Relaxed structures: R-3c AlF3(01-12) on P-3m1 CaZn2As2(0001)

3 cells of AlF3(01-12) on 5 of CaZn2As2(0001), with [20-2-1] along [1-100]; the film is strained by +4.3% and −1.4% in the plane and +0.2% along its normal. The learned potential PET-MAD placed the film on the substrate, for up to three pairs of terminations. DFT then relaxed up to 6 Å on each side of the interface, with the rest of the substrate held and the rest of the film rigid, and the same atoms of each slab alone.

The interface (Al36As40Ca20F108Zn40), relaxed in r2SCAN+rVV10:
244
Lattice="0 7.1596 0 -10.3339 -3.5798 0 0 0 64" pbc="T T F"
Zn -8.267 -2.385 7.697
Zn -6.2 1.195 7.697
Zn -2.067 1.195 7.697
Zn -4.133 4.774 7.697
Zn 0 4.774 7.697
As -6.203 -1.193 8.071
As -8.27 2.387 8.071
As -4.136 2.387 8.071
As -0.003 2.387 8.071
As -2.07 5.967 8.071
Ca -10.332 -3.575 10.01
Ca -8.265 0.005 10.01
Ca -4.131 0.005 10.01
Ca -6.198 3.585 10.01
Ca -2.064 3.585 10.01
As -8.267 -2.386 11.811
As -6.2 1.194 11.811
As -2.067 1.194 11.811
As -4.134 4.773 11.811
As 0 4.773 11.811
Zn -6.2 -1.193 12.578
Zn -8.267 2.386 12.578
Zn -4.134 2.386 12.578
Zn 0 2.386 12.578
Zn -2.067 5.966 12.578
Zn -8.267 -2.387 14.393
Zn -6.2 1.193 14.393
Zn -2.067 1.193 14.393
Zn -4.134 4.773 14.393
Zn 0 4.773 14.393
As -6.2 -1.193 15.165
As -8.267 2.386 15.165
As -4.134 2.386 15.165
As 0 2.386 15.165
As -2.067 5.966 15.165
Ca -8.267 0 16.967
Ca -4.134 0 16.967
Ca 0 0 16.967
Ca -6.2 3.58 16.967
Ca -2.067 3.58 16.967
As -8.267 -2.387 18.769
As -6.2 1.193 18.769
As -2.067 1.193 18.769
As -4.134 4.773 18.769
As 0 4.773 18.769
Zn -6.2 -1.193 19.541
Zn -8.267 2.386 19.541
Zn -4.134 2.386 19.541
Zn 0 2.386 19.541
Zn -2.067 5.966 19.541
Zn -8.267 -2.387 21.356
Zn -6.2 1.193 21.356
Zn -2.067 1.193 21.356
Zn -4.134 4.773 21.356
Zn 0 4.773 21.356
As -6.2 -1.193 22.128
As -8.267 2.386 22.128
As -4.134 2.386 22.128
As 0 2.386 22.128
As -2.067 5.966 22.128
Ca -8.267 0 23.93
Ca -4.134 0 23.93
Ca 0 0 23.93
Ca -6.2 3.58 23.93
Ca -2.067 3.58 23.93
As -8.267 -2.387 25.732
As -6.2 1.193 25.732
As -2.067 1.193 25.732
As -4.134 4.773 25.732
As 0 4.773 25.732
Zn -6.2 -1.193 26.504
Zn -8.267 2.386 26.504
Zn -4.134 2.386 26.504
Zn 0 2.386 26.504
Zn -2.067 5.966 26.504
Zn -8.267 -2.387 28.319
Zn -6.2 1.193 28.319
Zn -2.067 1.193 28.319
Zn -4.134 4.773 28.319
Zn 0 4.773 28.319
As -10.322 -1.195 29.091
As -6.214 -1.196 29.089
As -8.267 2.384 29.101
As -4.142 2.389 29.076
As -2.061 5.969 29.076
Ca -4.16 -0.016 30.84
Ca -2.053 3.569 30.841
Ca -10.312 -3.572 30.903
Ca -8.27 0.006 30.941
Ca -6.227 3.591 30.906
As -2.099 1.15 32.682
As -4.119 4.734 32.724
As -6.194 1.206 32.819
As -0.021 4.787 32.818
As -8.272 -2.311 32.994
Zn -4.121 2.366 33.105
Zn -2.089 5.949 33.107
Zn -6.129 -1.177 33.3
Zn -8.27 2.422 33.269
Zn -0.092 2.4 33.291
F -1.276 2.593 35.288
F -5.143 -1.026 35.42
F -8.414 2.386 35.365
F -6.172 2.538 36.647
F -2.747 6.124 36.627
F -9.58 -1.027 36.705
F -0.793 0.49 36.803
F -4.258 4.084 36.817
F -7.636 0.462 36.87
Al -1.026 2.351 36.928
Al -4.527 -1.241 36.971
Al -7.941 2.297 36.974
Al -7.932 -1.25 37.219
Al -4.523 2.371 37.196
F -8.122 4.144 37.21
Al -1.083 5.948 37.198
F -4.685 0.603 37.295
F -2.794 2.099 37.287
F -1.271 4.186 37.258
F -9.693 2.091 37.453
F -6.237 -1.541 37.55
F -4.101 -1.399 38.783
F -7.581 2.187 38.779
F -0.741 2.173 38.761
F -8.328 -0.947 38.897
F -4.851 2.677 38.878
F -1.441 6.261 38.878
F -6.17 -0.827 40.213
F -9.615 2.756 40.2
F -2.729 2.753 40.199
F -4.153 0.679 40.319
F -7.603 4.251 40.322
F -0.72 4.256 40.305
Al -4.436 -1.109 40.542
Al -7.885 2.467 40.547
Al -0.999 2.469 40.537
Al -7.885 -1.12 40.606
Al -4.439 2.465 40.603
Al -0.995 6.044 40.597
F -8.159 0.682 40.827
F -1.27 0.683 40.818
F -4.716 4.264 40.821
F -9.616 -1.398 40.947
F -6.164 2.182 40.947
F -2.718 5.762 40.948
F -7.468 -1.35 42.309
F -4.758 -0.782 42.314
F -4.023 2.23 42.309
F -8.203 2.797 42.314
F -1.313 2.797 42.314
F -0.579 5.81 42.309
F -9.498 -0.675 43.69
F -2.609 -0.675 43.69
F -6.053 2.904 43.69
F -7.457 0.795 43.77
F -0.567 0.795 43.77
F -4.012 4.375 43.77
Al -7.766 -0.991 44.044
Al -4.327 -0.993 44.047
Al -7.772 2.587 44.047
Al -4.322 2.589 44.044
Al -0.883 2.587 44.047
Al -0.877 6.169 44.044
F -8.072 -2.775 44.318
F -4.628 0.804 44.318
F -1.183 4.384 44.318
F -6.042 -1.309 44.426
F -9.487 2.271 44.426
F -2.598 2.271 44.426
F -3.887 -1.208 45.774
F -8.066 -0.641 45.779
F -7.332 2.372 45.774
F -0.443 2.372 45.774
F -4.622 2.939 45.779
F -1.177 6.519 45.779
F -5.917 -0.534 47.155
F -3.876 0.937 47.235
F -9.362 3.046 47.155
F -2.472 3.046 47.155
F -7.32 4.517 47.235
F -0.431 4.517 47.235
Al -7.636 -0.851 47.512
Al -4.186 -0.849 47.509
Al -7.63 2.73 47.509
Al -4.191 2.728 47.512
Al -0.741 2.73 47.509
Al -0.746 6.308 47.512
F -7.936 0.946 47.783
F -1.047 0.946 47.783
F -4.492 4.526 47.783
F -9.351 -1.167 47.891
F -5.906 2.412 47.891
F -2.462 5.992 47.891
F -7.196 -1.067 49.239
F -4.485 -0.499 49.244
F -3.751 2.513 49.239
F -7.93 3.081 49.244
F -1.041 3.081 49.244
F -0.306 6.093 49.239
F -9.225 -0.392 50.62
F -2.336 -0.392 50.62
F -5.781 3.188 50.62
F -7.184 1.078 50.7
F -0.295 1.079 50.7
F -3.739 4.658 50.7
Al -4.06 -0.707 50.938
Al -7.505 2.873 50.938
Al -0.616 2.873 50.938
Al -7.504 -0.706 51.017
Al -4.059 2.874 51.017
Al -0.614 6.454 51.017
F -7.798 -2.498 51.246
F -4.353 1.081 51.246
F -0.909 4.661 51.246
F -5.77 -1.015 51.35
F -9.215 2.565 51.35
F -2.326 2.565 51.35
F -3.617 -0.917 52.65
F -7.062 2.662 52.65
F -0.173 2.662 52.65
F -7.792 -0.418 52.792
F -4.348 3.162 52.792
F -0.903 6.742 52.792
F -5.702 -0.306 54.132
F -9.146 3.274 54.132
F -2.257 3.274 54.132
F -7.245 -2.41 54.344
Al -3.982 -0.595 54.312
F -3.8 1.17 54.344
Al -7.427 2.984 54.312
Al -0.538 2.985 54.312
F -0.356 4.75 54.344
Al -7.441 -0.56 54.657
F -7.729 1.293 54.728
F -0.839 1.293 54.728
Al -3.996 3.02 54.657
F -4.284 4.873 54.728
Al -0.551 6.6 54.657
F -9.233 -0.773 54.913
F -2.344 -0.773 54.913
F -5.789 2.807 54.913
F -7.007 -0.697 56.262
F -3.562 2.882 56.262
F -0.118 6.462 56.262
